Relaxed structures from a DFT study of rutile TiO2; (110) film clamped to the lattice of WO2

They can include metastable forms, forms that only their symmetry keeps from distorting, and reference structures, such as a clean host or a free molecule. Many lattices were held, and may come from another functional. Learned potentials proposed many of the starting structures, and made any amorphous part.

A crystal, started in the rutile structure (TiO2), loosely relaxed in PBEsol while clamped as a (110) film:
{"group": "Imm2", "cell": {"a": 6.567, "b": 11.075, "c": 6.915}, "sites": [["O", "2a", 0, 0, 0.1846], ["O", "2a", 0, 0, 0.8078], ["O", "2b", 0, 0.5, 0.1937], ["O", "2b", 0, 0.5, 0.8068], ["O", "4d", 0, 0.248, 0.1863], ["O", "4d", 0, 0.252, 0.8019], ["O", "8e", 0.1952, 0.1239, 0.4959], ["O", "8e", 0.1952, 0.3746, 0.499], ["Ti", "2a", 0, 0, 0.4497], ["Ti", "2b", 0, 0.5, 0.5414], ["Ti", "4d", 0, 0.1255, 0.984], ["Ti", "4d", 0, 0.2488, 0.5272], ["Ti", "4d", 0, 0.3744, 0.0211]]}

A crystal, started in the rutile structure (TiO2), relaxed in PBEsol while clamped as a (110) film:
{"group": "Imma", "cell": {"a": 6.56, "b": 11.075, "c": 6.915}, "sites": [["O", "8f", 0.1954, 0, 0], ["O", "8h", 0, 0.1222, 0.3071], ["O", "8h", 0, 0.1264, 0.6902], ["O", "8i", 0.1948, 0.25, 0.9972], ["Ti", "4b", 0, 0, 0.5], ["Ti", "4e", 0, 0.25, 0.4695], ["Ti", "8h", 0, 0.1243, 0.9591]]}

A crystal, started in the rutile structure (TiO2), relaxed in r2SCAN+rVV10 while clamped as a (110) film:
{"group": "Imma", "cell": {"a": 6.554, "b": 11.087, "c": 6.912}, "sites": [["O", "8f", 0.1956, 0, 0], ["O", "8h", 0, 0.1223, 0.3064], ["O", "8h", 0, 0.1262, 0.6903], ["O", "8i", 0.195, 0.25, 0.9972], ["Ti", "4b", 0, 0, 0.5], ["Ti", "4e", 0, 0.25, 0.4688], ["Ti", "8h", 0, 0.1244, 0.9598]]}

A crystal, started in the rutile structure (TiO2), relaxed in LDA while clamped as a (110) film:
{"group": "Imma", "cell": {"a": 6.497, "b": 11.02, "c": 6.872}, "sites": [["O", "8f", 0.1959, 0, 0], ["O", "8h", 0, 0.122, 0.3057], ["O", "8h", 0, 0.1267, 0.6902], ["O", "8i", 0.1954, 0.25, 0.9977], ["Ti", "4b", 0, 0, 0.5], ["Ti", "4e", 0, 0.25, 0.4689], ["Ti", "8h", 0, 0.1244, 0.9598]]}
